Relaxed surfaces of ZnS (F-43m)

Miller indices refer to the conventional cell with roughly a = 5.4 Å. A slab's termination, or an adsorbate's site, needn't be the most stable one. Unless it was free, the lattice is the bulk crystal's, which may come from another functional.

A (110) slab (4 S and 4 Zn atoms), relaxed in RPBE:
8
Lattice="3.8975 0 0 0 5.5119 0 0 0 19.7863" pbc="T T F"
S 1.949 1.332 6.833
Zn 0 0.256 7.417
Zn 1.949 2.648 8.783
S 0 4.032 8.964
S 1.949 1.276 10.822
Zn 0 5.404 11.004
Zn 1.949 3.012 12.369
S 0 4.088 12.953

A (110) slab (8 S and 8 Zn atoms), relaxed in RPBE with the first 8 atoms held:
16
Lattice="3.8975 5.5119 0 -3.8975 5.5119 0 0 0 19.7863" pbc="T T F"
S -1.949 6.844 5.583
S 1.949 6.844 5.583
Zn 0 0.256 6.167
Zn 0 5.768 6.167
Zn -1.949 8.16 7.533
Zn 1.949 8.16 7.533
S 0 4.032 7.714
S 0 9.544 7.714
S -1.949 6.787 9.57
S 1.947 6.787 9.57
Zn -0.001 5.406 9.752
Zn -0.001 10.919 9.752
Zn -1.951 3.012 11.112
Zn 1.947 3.012 11.114
S -0.002 4.088 11.699
S -0.001 9.602 11.697
